Relaxed structures from a DFT study of N on C's site at the C core of the basal 90° Shockley partial in SiC (P63mc)

They can include metastable forms and reference structures, such as a clean host or a free molecule. Learned potentials proposed many of the starting structures, and made any amorphous part.

The defect in the dipole's cell (C447NSi448, charge -1), relaxed in r2SCAN:
896
Lattice="19.5527 -20.1928 -1.5565 17.7566 20.1928 1.5522 0 0 12.3107" pbc="T T T"
Si 8.98 -2.361 -0.158
C 17.572 -17.966 -0.021
Si 19.365 -17.344 -0.019
C 19.451 -15.45 -0.017
Si 15.937 -14.796 -0.016
Si 21.241 -14.827 -0.018
C 15.969 -12.906 -0.014
C 21.282 -12.923 -0.017
Si 14.205 -12.275 -0.013
Si 19.512 -12.29 -0.015
Si 24.853 -12.318 -0.021
C 14.206 -10.403 -0.011
C 19.522 -10.397 -0.012
C 24.866 -10.403 -0.015
Si 12.43 -9.79 -0.012
Si 17.744 -9.766 -0.011
Si 23.085 -9.76 -0.013
Si 28.433 -9.767 -0.015
C 12.417 -7.92 -0.016
C 17.724 -7.874 -0.008
C 23.077 -7.848 -0.009
C 28.442 -7.835 -0.009
Si 8.883 -7.332 -0.024
Si 14.175 -7.283 -0.009
Si 19.492 -7.242 -0.007
Si 24.859 -7.202 -0.008
Si 30.234 -7.21 -0.018
C 8.887 -5.479 -0.045
C 14.139 -5.409 -0.004
C 19.441 -5.352 -0.004
C 24.831 -5.288 -0.003
C 30.259 -5.291 -0.022
Si 10.649 -4.88 -0.007
Si 5.408 -4.791 -0.023
Si 15.88 -4.749 -0.002
Si 21.204 -4.707 -0.007
Si 32.079 -4.692 -0.015
Si 26.619 -4.621 0.031
C 10.659 -3.054 0.009
C 5.477 -2.91 -0.026
C 15.788 -2.859 0.004
C 21.092 -2.812 -0.008
C 32.159 -2.785 -0.021
Si 14.002 -2.254 0.009
Si 3.764 -2.23 -0.015
Si 19.271 -2.198 -0.001
Si 24.643 -2.116 0.013
Si 30.372 -2.109 -0.032
C 13.817 -0.368 0.022
C 3.919 -0.334 -0.014
C 19.064 -0.313 0.002
C 35.995 -0.305 -0.015
Si 5.736 0.23 0.042
C 26.564 -2.685 0.091
Si 12.021 0.224 0.069
Si 27.167 0.539 0.37
Si 9.447 0.178 1.323
C 8.073 -2.933 1.405
Si 25.078 0.536 1.405
C 8.968 2.08 1.432
C 20.223 -17.98 1.523
C 22.116 -15.468 1.521
C 16.803 -15.433 1.522
Si 23.92 -14.86 1.516
Si 18.582 -14.809 1.52
C 13.324 -12.882 1.527
C 18.622 -12.913 1.523
C 23.953 -12.945 1.519
Si 16.856 -12.282 1.524
Si 22.179 -12.299 1.522
C 11.549 -10.409 1.528
C 16.861 -10.399 1.527
C 22.192 -10.397 1.525
C 27.54 -10.414 1.523
Si 9.772 -9.799 1.526
Si 15.085 -9.776 1.528
Si 20.41 -9.764 1.527
Si 25.761 -9.76 1.524
C 9.767 -7.936 1.515
C 15.066 -7.895 1.53
C 20.393 -7.864 1.531
C 25.762 -7.835 1.529
Si 11.535 -7.325 1.528
Si 16.826 -7.257 1.532
Si 22.169 -7.228 1.53
Si 27.549 -7.192 1.534
C 11.522 -5.474 1.532
C 6.264 -5.429 1.513
C 16.778 -5.373 1.537
C 22.122 -5.333 1.533
C 27.557 -5.271 1.546
Si 8.031 -4.811 1.473
Si 13.251 -4.789 1.535
Si 18.53 -4.727 1.535
Si 23.894 -4.678 1.534
Si 29.383 -4.658 1.531
C 2.883 -2.862 1.531
C 13.193 -2.905 1.546
C 18.42 -2.834 1.538
C 23.778 -2.783 1.537
C 29.452 -2.761 1.53
Si 6.356 -2.267 1.498
Si 11.423 -2.315 1.542
Si 16.615 -2.217 1.548
Si 21.941 -2.175 1.535
Si 33.113 -2.175 1.522
N 6.268 -0.518 1.512
C 1.318 -0.316 1.54
C 21.696 -0.292 1.533
C 33.351 -0.282 1.495
Si 3.123 0.299 1.547
Si 19.897 0.328 1.545
Si 35.152 0.335 1.516
Si 29.921 0.394 1.521
C 3.34 2.192 1.536
C 19.727 2.221 1.546
Si 10.749 2.74 1.525
Si 5.173 2.787 1.53
Si 21.469 2.867 1.542
Si 31.854 2.894 1.539
C 5.244 4.69 1.53
C 10.688 4.651 1.537
C 16.068 4.711 1.546
C 21.397 4.752 1.547
C 31.918 4.78 1.54
Si 7.056 5.292 1.514
Si 12.467 5.307 1.544
Si 17.837 5.355 1.545
Si 28.424 5.461 1.547
C 7.076 7.221 1.529
C 12.443 7.222 1.543
C 17.799 7.252 1.544
C 23.119 7.287 1.548
C 28.425 7.324 1.543
Si 10.653 7.845 1.54
Si 16.012 7.868 1.545
Si 21.342 7.893 1.545
Si 26.65 7.922 1.549
C 10.657 9.767 1.542
C 16.007 9.764 1.544
C 21.33 9.771 1.543
C 26.643 9.782 1.541
Si 14.229 10.4 1.544
Si 19.559 10.401 1.543
Si 24.869 10.395 1.542
C 14.251 12.307 1.545
C 19.573 12.291 1.542
C 24.868 12.262 1.536
Si 16.04 12.929 1.544
Si 21.35 12.909 1.539
C 16.093 14.823 1.544
C 21.388 14.789 1.537
Si 17.89 15.451 1.543
C 17.997 17.347 1.545
Si 16.249 17.994 1.544
Si 27.66 -2.094 1.606
C 11.244 -0.433 1.569
C 16.401 -0.332 1.564
Si 14.571 0.277 1.593
C 14.383 2.174 1.558
C 30.079 2.288 1.556
C 24.909 2.388 1.552
Si 16.152 2.818 1.552
Si 26.66 2.994 1.601
C 26.663 4.849 1.573
Si 23.146 5.408 1.552
C 28.152 -0.24 1.736
C 8.78 -0.532 2.795
Si 8.885 -7.32 3.046
C 8.887 -5.461 3.023
Si 8.896 -2.304 2.967
Si 24.684 -2.12 3.045
C 24.412 -0.237 3.002
C 30.814 -0.25 3.011
Si 32.557 0.36 3.047
C 6.079 2.103 3.031
Si 7.955 2.688 2.984
C 7.955 4.628 3.033
C 17.567 -17.964 3.058
Si 19.361 -17.341 3.059
C 19.448 -15.448 3.06
Si 15.947 -14.782 3.062
Si 21.239 -14.825 3.058
C 15.976 -12.898 3.064
C 21.281 -12.922 3.06
Si 14.208 -12.276 3.067
Si 19.511 -12.289 3.062
Si 24.856 -12.319 3.056
C 14.208 -10.405 3.068
C 19.521 -10.397 3.066
C 24.867 -10.404 3.063
Si 12.433 -9.794 3.067
Si 17.742 -9.767 3.067
Si 23.086 -9.76 3.065
Si 28.432 -9.766 3.065
C 12.422 -7.929 3.065
C 17.722 -7.876 3.071
C 23.078 -7.848 3.068
C 28.441 -7.834 3.074
Si 14.176 -7.284 3.068
Si 19.491 -7.243 3.07
Si 24.86 -7.203 3.068
Si 30.234 -7.209 3.075
C 14.14 -5.41 3.073
C 19.439 -5.354 3.074
C 24.833 -5.292 3.07
C 30.261 -5.291 3.082
Si 5.423 -4.782 3.057
Si 10.643 -4.839 3.059
Si 15.878 -4.746 3.077
Si 21.202 -4.709 3.072
Si 32.086 -4.699 3.071
Si 26.622 -4.623 3.075
C 10.633 -2.983 3.073
C 5.513 -2.897 3.057
C 15.78 -2.855 3.086
C 21.085 -2.817 3.073
C 32.178 -2.804 3.074
C 26.572 -2.69 3.078
Si 3.789 -2.228 3.069
Si 13.986 -2.248 3.097
Si 19.267 -2.199 3.079
Si 30.41 -2.113 3.067
C 3.965 -0.337 3.094
C 19.051 -0.315 3.077
C 35.987 -0.302 3.068
Si 5.803 0.208 3.051
Si 0.491 0.32 3.084
Si 17.249 0.309 3.092
Si 22.555 0.361 3.051
C 11.655 2.108 3.101
C 17.072 2.203 3.088
C 22.355 2.248 3.083
C 32.705 2.255 3.072
C 27.523 2.378 3.147
Si 2.483 2.827 3.081
Si 13.445 2.768 3.098
Si 18.824 2.843 3.083
Si 24.07 2.932 3.102
Si 34.48 2.87 3.069
Si 29.273 3 3.09
C 13.376 4.674 3.086
C 18.742 4.731 3.083
C 24.03 4.804 3.101
C 29.298 4.852 3.081
Si 9.758 5.267 3.071
Si 15.154 5.33 3.086
Si 20.5 5.377 3.084
Si 25.781 5.449 3.107
Si 31.068 5.437 3.079
C 9.758 7.202 3.078
C 15.122 7.236 3.083
C 20.464 7.266 3.083
C 25.769 7.315 3.091
Si 7.978 7.854 3.071
Si 13.332 7.856 3.083
Si 18.683 7.881 3.083
Si 23.994 7.911 3.086
Si 29.309 7.922 3.082
C 13.332 9.765 3.083
C 18.673 9.768 3.082
C 23.985 9.778 3.08
Si 11.552 10.414 3.082
Si 16.899 10.4 3.082
Si 22.214 10.402 3.08
C 11.568 12.34 3.084
C 16.92 12.299 3.082
C 22.222 12.284 3.078
Si 13.366 12.949 3.082
Si 18.702 12.923 3.081
Si 23.997 12.893 3.073
C 13.41 14.849 3.082
C 18.753 14.812 3.081
Si 20.541 15.439 3.079
Si 15.22 15.466 3.082
C 15.322 17.364 3.082
Si 18.904 17.981 3.086
C 13.708 -0.371 3.153
Si 11.79 0.197 3.206
Si 27.872 0.565 3.441
Si 8.43 0.199 4.356
C 8.088 -2.997 4.523
Si 29.965 0.541 4.469
C 8.803 2.088 4.537
C 20.224 -17.978 4.595
Si 22.035 -17.361 4.595
C 22.116 -15.465 4.594
C 16.8 -15.434 4.6
Si 23.921 -14.86 4.588
Si 18.58 -14.809 4.599
C 13.321 -12.889 4.606
C 18.621 -12.913 4.602
C 23.953 -12.945 4.593
Si 16.856 -12.281 4.604
Si 22.179 -12.299 4.598
C 11.55 -10.409 4.606
C 16.86 -10.398 4.607
C 22.192 -10.397 4.603
C 27.538 -10.414 4.6
Si 9.773 -9.801 4.599
Si 15.085 -9.775 4.607
Si 20.41 -9.763 4.605
Si 25.761 -9.759 4.602
C 9.767 -7.939 4.586
C 15.065 -7.893 4.609
C 20.395 -7.862 4.608
C 25.761 -7.833 4.608
Si 11.533 -7.325 4.598
Si 16.826 -7.256 4.61
Si 22.171 -7.225 4.608
Si 27.544 -7.183 4.613
C 11.518 -5.47 4.598
C 6.265 -5.444 4.591
C 16.777 -5.373 4.615
C 22.128 -5.327 4.61
C 27.534 -5.247 4.625
Si 8.037 -4.848 4.566
Si 13.254 -4.799 4.614
Si 18.529 -4.727 4.614
Si 23.905 -4.67 4.607
Si 29.338 -4.608 4.607
C 2.891 -2.86 4.609
C 13.197 -2.921 4.631
C 18.418 -2.835 4.618
C 23.812 -2.767 4.6
C 29.334 -2.633 4.602
Si 11.424 -2.374 4.646
Si 6.41 -2.277 4.596
Si 16.616 -2.218 4.624
Si 21.953 -2.173 4.605
Si 33.123 -2.175 4.604
C 6.612 -0.391 4.64
C 1.349 -0.316 4.627
C 16.413 -0.332 4.632
C 21.697 -0.293 4.582
C 33.352 -0.283 4.601
Si 3.177 0.298 4.644
Si 14.596 0.281 4.65
Si 19.894 0.328 4.606
Si 35.15 0.337 4.609
Si 25.119 0.388 4.601
C 3.364 2.188 4.62
C 14.399 2.177 4.632
C 19.722 2.221 4.62
C 24.957 2.286 4.633
C 30.137 2.391 4.618
Si 10.678 2.675 4.614
Si 5.209 2.757 4.606
Si 16.159 2.821 4.627
Si 21.462 2.867 4.619
Si 31.887 2.937 4.613
C 10.657 4.617 4.619
C 5.258 4.672 4.605
C 16.073 4.713 4.623
C 21.394 4.754 4.622
C 26.661 4.836 4.649
C 31.937 4.809 4.615
Si 7.067 5.281 4.589
Si 12.451 5.29 4.621
Si 17.839 5.357 4.622
Si 23.14 5.421 4.628
Si 28.424 5.45 4.63
C 7.08 7.215 4.606
C 12.436 7.213 4.621
C 17.8 7.253 4.621
C 23.115 7.295 4.624
C 28.425 7.318 4.623
Si 10.652 7.848 4.617
Si 16.013 7.869 4.621
Si 21.34 7.897 4.622
Si 26.651 7.92 4.627
C 10.657 9.769 4.619
C 16.007 9.765 4.62
C 21.33 9.774 4.619
C 26.644 9.78 4.617
Si 14.229 10.402 4.621
Si 19.56 10.403 4.62
Si 24.87 10.397 4.617
C 14.251 12.31 4.621
C 19.576 12.294 4.619
C 24.87 12.267 4.611
Si 16.041 12.931 4.621
Si 21.353 12.913 4.617
C 16.094 14.825 4.621
C 21.398 14.796 4.615
Si 17.891 15.453 4.621
C 17.998 17.35 4.624
Si 16.248 17.994 4.623
Si 27.379 -2.065 4.673
Si 26.667 2.975 4.675
C 26.893 -0.233 4.799
C 11.035 -0.549 4.889
C 9.491 -0.547 5.646
Si 8.985 -2.377 6.01
C 17.57 -17.965 6.131
Si 19.362 -17.341 6.132
C 19.45 -15.448 6.136
Si 15.937 -14.795 6.139
Si 21.241 -14.823 6.134
C 15.969 -12.905 6.142
C 21.282 -12.921 6.137
Si 14.205 -12.275 6.143
Si 19.512 -12.289 6.14
Si 24.853 -12.316 6.133
C 14.206 -10.403 6.145
C 19.521 -10.397 6.143
C 24.865 -10.402 6.14
Si 12.43 -9.79 6.145
Si 17.743 -9.766 6.145
Si 23.085 -9.759 6.142
Si 28.432 -9.766 6.14
C 12.416 -7.921 6.145
C 17.723 -7.874 6.148
C 23.077 -7.847 6.146
C 28.441 -7.835 6.146
Si 8.886 -7.347 6.124
Si 14.173 -7.283 6.149
Si 19.492 -7.242 6.148
Si 24.859 -7.201 6.147
Si 30.234 -7.209 6.138
C 8.895 -5.503 6.103
C 30.259 -5.291 6.133
Si 10.651 -4.888 6.149
Si 5.417 -4.798 6.129
Si 21.204 -4.707 6.149
Si 32.079 -4.692 6.14
C 5.5 -2.914 6.125
C 21.091 -2.812 6.147
C 32.158 -2.785 6.133
Si 30.371 -2.109 6.123
C 24.235 -0.261 6.105
C 36.001 -0.304 6.139
C 30.634 -0.217 6.075
Si 22.491 0.352 6.131
Si 32.487 0.371 6.118
C 32.692 2.256 6.149
Si 7.958 2.717 6.104
Si 34.475 2.868 6.15
C 7.957 4.644 6.135
Si 7.977 7.856 6.148
Si 23.996 12.884 6.15
C 14.137 -5.408 6.157
C 19.441 -5.352 6.151
C 24.831 -5.288 6.153
Si 15.879 -4.748 6.156
Si 26.619 -4.621 6.186
C 10.663 -3.063 6.172
C 15.784 -2.858 6.166
C 26.564 -2.685 6.246
Si 13.996 -2.254 6.172
Si 3.796 -2.233 6.151
Si 19.27 -2.198 6.154
Si 24.643 -2.116 6.168
C 13.797 -0.368 6.199
C 4.047 -0.343 6.205
C 19.062 -0.312 6.157
Si 5.932 0.239 6.235
Si 0.491 0.322 6.152
Si 17.246 0.31 6.172
C 6.098 2.136 6.173
C 11.692 2.116 6.159
C 17.071 2.204 6.168
C 22.346 2.247 6.153
C 27.512 2.356 6.226
Si 13.464 2.788 6.163
Si 18.825 2.841 6.162
Si 24.064 2.937 6.155
Si 29.265 2.948 6.173
C 13.383 4.686 6.162
C 18.742 4.73 6.162
C 24.027 4.806 6.159
C 29.291 4.821 6.167
Si 9.759 5.277 6.151
Si 15.159 5.336 6.16
Si 20.501 5.376 6.162
Si 25.781 5.447 6.181
Si 31.061 5.426 6.157
C 9.759 7.208 6.155
C 15.124 7.239 6.16
C 20.464 7.266 6.161
C 25.769 7.314 6.168
Si 13.334 7.856 6.158
Si 18.683 7.881 6.16
Si 23.994 7.91 6.163
Si 29.309 7.923 6.16
C 13.334 9.763 6.158
C 18.674 9.768 6.159
C 23.985 9.777 6.156
Si 11.555 10.41 6.159
Si 16.899 10.4 6.159
Si 22.214 10.4 6.157
C 11.574 12.329 6.162
C 16.92 12.299 6.159
C 22.221 12.279 6.155
Si 13.368 12.946 6.162
Si 18.702 12.923 6.158
C 13.415 14.846 6.164
C 18.755 14.812 6.158
Si 20.544 15.439 6.156
Si 15.223 15.465 6.161
C 15.329 17.363 6.162
Si 18.913 17.982 6.164
Si 11.996 0.219 6.258
Si 27.168 0.539 6.525
Si 9.424 0.2 7.418
C 8.075 -3.03 7.544
Si 8.034 -4.874 7.623
C 33.348 -0.282 7.647
Si 25.078 0.536 7.56
C 8.969 2.095 7.595
C 20.217 -17.978 7.672
Si 22.027 -17.358 7.671
C 22.113 -15.463 7.673
C 16.803 -15.433 7.677
Si 23.917 -14.855 7.67
Si 18.582 -14.809 7.675
C 13.325 -12.883 7.682
C 18.622 -12.913 7.678
C 23.952 -12.942 7.674
Si 16.856 -12.282 7.68
Si 22.178 -12.298 7.677
C 11.549 -10.411 7.685
C 16.861 -10.399 7.682
C 22.191 -10.396 7.681
C 27.539 -10.413 7.679
Si 9.773 -9.803 7.682
Si 15.085 -9.776 7.684
Si 20.409 -9.764 7.683
Si 25.76 -9.759 7.68
C 9.766 -7.94 7.673
C 15.066 -7.895 7.686
C 20.394 -7.864 7.686
C 25.762 -7.835 7.685
Si 11.532 -7.324 7.688
Si 16.827 -7.257 7.688
Si 22.169 -7.228 7.685
Si 27.549 -7.192 7.69
C 6.258 -5.451 7.669
C 11.515 -5.467 7.697
C 16.778 -5.373 7.693
C 22.122 -5.332 7.688
C 27.556 -5.27 7.702
Si 13.246 -4.787 7.695
Si 18.531 -4.727 7.691
Si 23.894 -4.677 7.69
Si 29.383 -4.658 7.686
C 2.885 -2.869 7.681
C 13.178 -2.898 7.712
C 18.421 -2.834 7.695
C 23.779 -2.783 7.692
C 29.452 -2.761 7.686
Si 6.378 -2.355 7.677
Si 11.404 -2.31 7.704
Si 16.617 -2.217 7.705
Si 21.942 -2.175 7.69
Si 33.111 -2.175 7.675
C 1.331 -0.316 7.689
C 16.403 -0.331 7.721
C 21.698 -0.292 7.688
Si 3.144 0.303 7.698
Si 19.899 0.329 7.698
Si 35.147 0.336 7.666
Si 29.921 0.394 7.676
C 3.345 2.195 7.691
C 14.387 2.178 7.715
C 19.728 2.222 7.7
C 30.079 2.288 7.711
C 24.909 2.388 7.707
Si 5.179 2.789 7.686
Si 10.754 2.752 7.686
Si 16.155 2.821 7.707
Si 21.469 2.867 7.697
Si 31.854 2.894 7.694
C 5.246 4.693 7.685
C 10.689 4.658 7.694
C 16.07 4.713 7.702
C 21.397 4.752 7.701
C 26.663 4.849 7.728
C 31.918 4.78 7.695
Si 7.056 5.302 7.668
Si 12.469 5.312 7.7
Si 17.838 5.356 7.7
Si 23.147 5.408 7.707
Si 28.424 5.46 7.702
C 7.076 7.227 7.685
C 12.444 7.225 7.699
C 17.799 7.252 7.699
C 23.12 7.287 7.702
C 28.425 7.324 7.698
Si 10.654 7.849 7.696
Si 16.013 7.869 7.699
Si 21.343 7.893 7.699
Si 26.651 7.921 7.704
C 10.658 9.769 7.698
C 16.007 9.765 7.699
C 21.331 9.77 7.696
C 26.644 9.781 7.695
Si 14.229 10.4 7.699
Si 19.56 10.4 7.697
Si 24.868 10.392 7.695
C 14.251 12.307 7.7
C 19.574 12.291 7.696
C 24.867 12.258 7.689
Si 16.041 12.929 7.699
Si 21.351 12.907 7.694
C 16.094 14.823 7.699
C 21.394 14.788 7.692
Si 17.892 15.451 7.697
C 18 17.346 7.699
Si 16.252 17.994 7.698
Si 27.66 -2.094 7.762
C 11.181 -0.422 7.795
Si 14.579 0.284 7.75
Si 26.66 2.994 7.757
C 6.748 -0.522 7.899
C 28.151 -0.24 7.892
C 8.276 -0.527 8.665
Si 8.808 -2.354 9.086
Si 7.94 2.711 9.139
C 17.567 -17.965 9.212
Si 19.359 -17.342 9.213
C 19.448 -15.449 9.215
Si 15.947 -14.782 9.218
Si 21.238 -14.824 9.213
C 15.976 -12.898 9.22
C 21.281 -12.921 9.216
Si 14.208 -12.277 9.223
Si 19.51 -12.289 9.218
Si 24.855 -12.318 9.212
C 14.207 -10.405 9.223
C 19.521 -10.397 9.221
C 24.867 -10.403 9.218
Si 12.432 -9.793 9.223
Si 17.743 -9.768 9.223
Si 23.085 -9.76 9.22
Si 28.432 -9.766 9.221
C 12.421 -7.927 9.222
C 17.723 -7.876 9.226
C 23.078 -7.848 9.224
C 28.441 -7.834 9.229
Si 8.884 -7.333 9.207
Si 14.176 -7.283 9.224
Si 19.491 -7.243 9.226
Si 24.86 -7.203 9.224
Si 30.234 -7.21 9.23
C 8.88 -5.477 9.188
C 14.139 -5.408 9.228
C 19.44 -5.354 9.229
C 24.833 -5.292 9.225
C 30.261 -5.292 9.237
Si 5.41 -4.812 9.217
Si 10.621 -4.829 9.217
Si 15.879 -4.747 9.232
Si 21.203 -4.709 9.227
Si 32.086 -4.699 9.226
Si 26.622 -4.623 9.231
C 5.49 -2.937 9.22
C 10.577 -2.939 9.231
C 15.78 -2.854 9.241
C 21.086 -2.817 9.228
C 32.178 -2.804 9.228
C 26.572 -2.69 9.234
Si 3.778 -2.245 9.221
Si 19.27 -2.199 9.233
Si 24.684 -2.12 9.2
Si 30.409 -2.113 9.222
C 3.954 -0.347 9.239
C 19.056 -0.315 9.231
C 35.977 -0.302 9.213
C 24.412 -0.237 9.157
C 30.813 -0.25 9.166
Si 0.474 0.322 9.222
Si 17.258 0.311 9.246
Si 22.556 0.361 9.206
Si 32.556 0.36 9.201
C 6.06 2.129 9.213
C 17.076 2.205 9.242
C 22.355 2.248 9.238
C 32.705 2.254 9.226
Si 18.827 2.845 9.238
Si 34.48 2.87 9.224
Si 29.274 3 9.246
C 7.951 4.638 9.188
C 13.379 4.681 9.242
C 18.743 4.733 9.238
C 29.298 4.852 9.236
Si 9.757 5.272 9.227
Si 15.157 5.334 9.242
Si 20.501 5.377 9.239
Si 31.068 5.437 9.234
C 9.757 7.204 9.233
C 15.123 7.239 9.239
C 20.465 7.266 9.238
C 25.77 7.315 9.247
Si 7.977 7.856 9.228
Si 13.332 7.857 9.239
Si 18.684 7.881 9.237
Si 23.994 7.91 9.241
Si 29.309 7.921 9.238
C 13.332 9.765 9.239
C 18.673 9.767 9.236
C 23.984 9.775 9.235
Si 11.552 10.415 9.238
Si 16.899 10.4 9.237
Si 22.212 10.397 9.235
C 11.568 12.34 9.24
C 16.919 12.298 9.237
C 22.218 12.275 9.233
Si 13.366 12.948 9.238
Si 18.701 12.92 9.235
Si 23.992 12.876 9.228
C 13.409 14.849 9.237
C 18.753 14.809 9.235
Si 20.54 15.432 9.232
Si 15.219 15.466 9.236
C 15.32 17.364 9.234
Si 18.907 17.98 9.236
Si 13.987 -2.247 9.254
C 13.72 -0.365 9.31
Si 5.757 0.237 9.28
C 11.668 2.12 9.258
C 27.524 2.378 9.303
Si 13.456 2.78 9.255
Si 24.07 2.932 9.257
C 24.03 4.804 9.257
Si 25.782 5.449 9.262
Si 11.837 0.218 9.376
Si 27.872 0.565 9.597
Si 8.323 0.206 10.492
Si 29.965 0.54 10.625
Si 23.916 -14.855 10.748
C 9.765 -7.936 10.749
C 11.512 -5.458 10.748
Si 8.022 -4.854 10.723
C 8.055 -2.996 10.676
C 21.698 -0.293 10.738
C 8.787 2.074 10.673
Si 7.061 5.282 10.749
C 20.219 -17.98 10.75
Si 22.028 -17.362 10.751
C 22.113 -15.465 10.75
C 16.801 -15.435 10.756
Si 18.582 -14.811 10.756
C 13.321 -12.889 10.761
C 18.622 -12.914 10.757
C 23.952 -12.942 10.75
Si 16.856 -12.282 10.76
Si 22.178 -12.299 10.755
C 11.549 -10.409 10.761
C 16.861 -10.399 10.762
C 22.191 -10.397 10.758
C 27.538 -10.415 10.756
Si 9.773 -9.8 10.759
Si 15.085 -9.775 10.762
Si 20.41 -9.763 10.76
Si 25.761 -9.759 10.758
C 15.067 -7.893 10.763
C 20.395 -7.862 10.764
C 25.761 -7.834 10.763
Si 11.531 -7.319 10.752
Si 16.827 -7.257 10.765
Si 22.172 -7.225 10.763
Si 27.544 -7.183 10.768
C 6.257 -5.453 10.753
C 16.779 -5.373 10.769
C 22.129 -5.327 10.765
C 27.534 -5.247 10.78
Si 13.252 -4.796 10.767
Si 18.531 -4.727 10.769
Si 23.905 -4.67 10.763
Si 29.338 -4.608 10.763
C 2.874 -2.868 10.756
C 13.188 -2.918 10.779
C 18.421 -2.835 10.772
C 23.813 -2.767 10.755
C 29.335 -2.632 10.758
Si 11.416 -2.36 10.8
Si 6.367 -2.297 10.76
Si 16.622 -2.217 10.778
Si 21.953 -2.173 10.761
Si 33.123 -2.176 10.758
Si 27.379 -2.065 10.828
C 6.554 -0.404 10.841
C 1.306 -0.317 10.76
C 16.426 -0.331 10.783
C 33.351 -0.283 10.756
Si 3.106 0.304 10.766
Si 14.618 0.286 10.802
Si 19.896 0.328 10.761
Si 35.148 0.336 10.762
Si 25.118 0.388 10.756
C 3.342 2.193 10.764
C 14.406 2.181 10.786
C 19.722 2.221 10.776
C 24.957 2.286 10.789
C 30.137 2.391 10.774
Si 10.682 2.674 10.77
Si 5.185 2.777 10.767
Si 16.165 2.825 10.782
Si 21.463 2.867 10.775
Si 31.888 2.936 10.768
Si 26.666 2.975 10.83
C 10.652 4.614 10.773
C 5.248 4.683 10.765
C 16.075 4.715 10.779
C 21.394 4.754 10.778
C 26.661 4.836 10.804
C 31.938 4.808 10.771
Si 12.45 5.29 10.777
Si 17.841 5.358 10.778
Si 23.14 5.421 10.783
Si 28.424 5.45 10.786
C 7.078 7.215 10.763
C 12.435 7.212 10.776
C 17.801 7.253 10.777
C 23.115 7.295 10.78
C 28.425 7.317 10.779
Si 10.65 7.847 10.773
Si 16.014 7.87 10.777
Si 21.34 7.895 10.778
Si 26.651 7.92 10.783
C 10.657 9.768 10.775
C 16.007 9.765 10.776
C 21.328 9.771 10.775
C 26.644 9.779 10.775
Si 14.229 10.402 10.776
Si 19.558 10.4 10.775
Si 24.869 10.392 10.774
C 14.25 12.31 10.776
C 19.571 12.289 10.774
C 24.868 12.261 10.768
Si 16.04 12.929 10.776
Si 21.348 12.903 10.772
C 16.092 14.824 10.775
C 21.387 14.781 10.77
Si 17.889 15.451 10.773
C 17.992 17.347 10.772
Si 16.244 17.994 10.773
C 11.03 -0.531 11.005
C 26.893 -0.233 10.954
C 9.482 -0.553 11.703
C 30.636 -0.217 12.231
C 24.235 -0.261 12.261
Si 0.481 0.321 12.307
Si 17.248 0.31 12.328
Si 22.491 0.351 12.287
Si 32.49 0.37 12.275
C 6.059 2.115 12.323
C 11.697 2.119 12.306
C 17.072 2.204 12.324
C 22.346 2.247 12.309
C 32.693 2.256 12.306
Si 7.941 2.686 12.263
Si 13.467 2.79 12.316
Si 18.826 2.841 12.318
Si 24.064 2.937 12.311
Si 29.265 2.948 12.329
Si 34.477 2.867 12.306
C 7.949 4.625 12.288
C 13.384 4.686 12.316
C 18.742 4.73 12.317
C 24.027 4.806 12.315
C 29.291 4.821 12.322
Si 9.753 5.267 12.307
Si 15.16 5.336 12.316
Si 20.501 5.376 12.318
Si 25.781 5.447 12.336
Si 31.061 5.426 12.312
C 9.756 7.202 12.311
C 15.124 7.239 12.315
C 20.464 7.265 12.317
C 25.769 7.313 12.323
Si 7.976 7.854 12.305
Si 13.333 7.855 12.314
Si 18.683 7.88 12.317
Si 23.994 7.91 12.319
Si 29.309 7.923 12.315
C 13.333 9.762 12.314
C 18.673 9.767 12.315
C 23.985 9.776 12.314
Si 11.554 10.409 12.315
Si 16.898 10.399 12.315
Si 22.212 10.397 12.314
C 11.574 12.329 12.317
C 16.918 12.298 12.315
C 22.218 12.276 12.311
Si 13.368 12.946 12.318
Si 18.699 12.92 12.313
Si 23.992 12.877 12.308
C 13.415 14.846 12.319
C 18.749 14.809 12.312
Si 20.535 15.433 12.309
Si 15.223 15.465 12.316
C 15.328 17.363 12.316
Si 18.897 17.98 12.312
C 27.512 2.355 12.382
